Relaxed structures from a DFT study of these cases:
- the sublimation In2(C2H6NO)2(Me)4(s) → In2(C2H6NO)2(Me)4(g) (C2H6NO has SMILES CN(C)[O-]); molecular crystal, 2 formula units per primitive cell, hypothetical packing copied from the Ga analogue
- the sublimation 1/2 In2(C2H6NO)2(Me)4(s) → InC4H12NO(g) (C2H6NO has SMILES CN(C)[O-]); molecular crystal, 2 formula units per primitive cell, hypothetical packing copied from the Ga analogue
- gaseous In2(C2H6NO)2(Me)4 in the saturated vapor over solid In2(C2H6NO)2(Me)4 (C2H6NO has SMILES CN(C)[O-]); molecular crystal, 2 formula units per primitive cell, hypothetical packing copied from the Ga analogue
- gaseous InC4H12NO in the saturated vapor over solid In2(C2H6NO)2(Me)4 (C2H6NO has SMILES CN(C)[O-]); molecular crystal, 2 formula units per primitive cell, hypothetical packing copied from the Ga analogue
- gaseous In2(C2H6NO)2(Me)4 (C2H6NO has SMILES CN(C)[O-]); 2 formula units per primitive cell, hypothetical packing copied from the Ga analogue
- gaseous InC4H12NO, the monomer of In2(C2H6NO)2(Me)4 (C2H6NO has SMILES CN(C)[O-]); 2 formula units per primitive cell, hypothetical packing copied from the Ga analogue

They can include metastable forms, forms that only their symmetry keeps from distorting, and reference structures, such as a clean host or a free molecule. Many lattices were held, and may come from another functional.

The crystal (InC4H12NO), relaxed in rev-vdW-DF2 with the lattice free:
{"group": "P2_1/c", "cell": {"a": 7.136, "b": 8.718, "c": 11.875, "beta": 99.25}, "sites": [["C", "4e", 0.0447, 0.1249, 0.2483], ["C", "4e", 0.2033, 0.2217, 0.4295], ["C", "4e", 0.2664, 0.6354, 0.5203], ["C", "4e", 0.3958, 0.029, 0.6882], ["H", "4e", 0.0083, 0.7402, 0.2792], ["H", "4e", 0.0575, 0.5384, 0.2905], ["H", "4e", 0.1259, 0.5823, 0.4968], ["H", "4e", 0.1582, 0.1615, 0.9024], ["H", "4e", 0.1834, 0.1033, 0.221], ["H", "4e", 0.2107, 0.2131, 0.5224], ["H", "4e", 0.3077, 0.1268, 0.7059], ["H", "4e", 0.3418, 0.6312, 0.4464], ["H", "4e", 0.3444, 0.1985, 0.4062], ["H", "4e", 0.3482, 0.5714, 0.5914], ["H", "4e", 0.4423, 0.5338, 0.2683], ["H", "4e", 0.4773, 0.5702, 0.8443], ["In", "4e", 0.2312, 0.6269, 0.0681], ["N", "4e", 0.0635, 0.1112, 0.373], ["O", "4e", 0.1275, 0.5436, 0.8996]]}

A free molecule (8 C, 24 H, 2 In, 2 N and 2 O atoms), relaxed in rev-vdW-DF2:
38
pbc="F F F"
H 0.84 1.28 -1.824
H 2.209 0.305 -2.474
H 0.638 0.391 -3.361
H 1.991 -2.132 -2.532
H 0.558 -2.893 -1.769
H 0.374 -2.02 -3.331
H -0.84 -1.28 1.824
H -2.209 -0.305 2.474
H -0.638 -0.391 3.361
H -1.991 2.132 2.532
H -0.558 2.893 1.769
H -0.374 2.02 3.331
H -2.098 1.635 -2.491
H -3.591 0.654 -2.526
H -2.234 0.234 -3.604
H -2.336 -3.29 -1.015
H -1.067 -2.988 0.211
H -2.773 -2.564 0.554
H 2.098 -1.635 2.491
H 3.591 -0.654 2.526
H 2.234 -0.234 3.604
H 2.336 3.29 1.015
H 1.067 2.988 -0.211
H 2.773 2.564 -0.554
O -1.307 0.936 0.377
O 1.307 -0.936 -0.377
C 1.111 0.366 -2.367
C 0.904 -2.04 -2.366
C -1.111 -0.366 2.367
C -0.904 2.04 2.366
C -2.497 0.618 -2.608
C -2 -2.604 -0.225
C 2.497 -0.618 2.608
C 2 2.604 0.225
N 0.613 -0.802 -1.628
N -0.613 0.802 1.628
In -1.646 -0.624 -1.045
In 1.646 0.624 1.045

A free molecule (8 C, 24 H, 2 In, 2 N and 2 O atoms), relaxed in rev-vdW-DF2:
38
pbc="F F F"
H -1.61 -0.198 1.733
H -3.12 -0.712 0.894
H -2.171 -1.888 1.884
H -1.319 -2.766 -1.555
H -1.915 -3.413 0.014
H -2.946 -2.297 -0.964
H 3.12 0.712 -0.894
H 2.171 1.888 -1.884
H 1.61 0.198 -1.733
H 2.946 2.297 0.964
H 1.319 2.766 1.555
H 1.915 3.413 -0.014
H 0.672 -1.574 3.229
H 1.943 -2.781 2.88
H 0.225 -3.237 2.731
H 1.591 -3.577 -1.419
H 1.061 -2.051 -2.191
H 2.72 -2.201 -1.533
H -0.672 1.574 -3.229
H -1.943 2.781 -2.88
H -0.225 3.237 -2.731
H -1.591 3.577 1.419
H -1.061 2.051 2.191
H -2.72 2.201 1.533
O 1.313 0.329 0.935
O -1.313 -0.329 -0.935
C -2.106 -1.023 1.207
C -1.913 -2.542 -0.66
C 2.106 1.023 -1.207
C 1.913 2.542 0.66
C 0.947 -2.421 2.587
C 1.668 -2.481 -1.383
C -0.947 2.421 -2.587
C -1.668 2.481 1.383
N -1.308 -1.394 0.03
N 1.308 1.394 -0.03
In 0.951 -1.737 0.528
In -0.951 1.737 -0.528

A free molecule (4 C, 12 H, 1 In, 1 N and 1 O atoms), relaxed in rev-vdW-DF2:
19
pbc="F F F"
H 2.124 -0.409 -1.395
H 2.986 0.503 -0.111
H 2.5 1.322 -1.645
H 1.732 2.194 1.17
H 0 2.454 0.774
H 1.258 2.997 -0.376
H -0.468 -2.307 2.588
H -1.352 -3.482 1.557
H -2.26 -2.258 2.485
H -3.077 0.017 -1.319
H -1.431 0.407 -1.939
H -2.169 -1.207 -2.247
O 0.612 -0.058 0.676
N 0.907 0.937 -0.349
In -1.143 -1.063 0.285
C 2.205 0.568 -0.898
C 0.984 2.214 0.348
C -1.333 -2.449 1.929
C -2.076 -0.38 -1.532

A free molecule (4 C, 12 H, 1 In, 1 N and 1 O atoms), relaxed in rev-vdW-DF2:
19
pbc="F F F"
H -0.055 -2.268 -0.773
H 1.441 -1.964 -1.711
H -0.16 -1.437 -2.361
H 2.279 0.34 -1.884
H 1.371 1.651 -1.067
H 0.683 0.879 -2.534
H -2.257 -1.757 0.77
H -2.467 -1.182 2.449
H -1.085 -2.247 2.029
H -1.019 2.796 2.15
H 0.702 2.663 1.661
H -0.571 2.876 0.422
O 1.382 -0.47 0.433
N 0.585 -0.271 -0.777
In -0.483 0.266 1.198
C 0.444 -1.562 -1.448
C 1.271 0.708 -1.619
C -1.729 -1.431 1.676
C -0.331 2.411 1.388
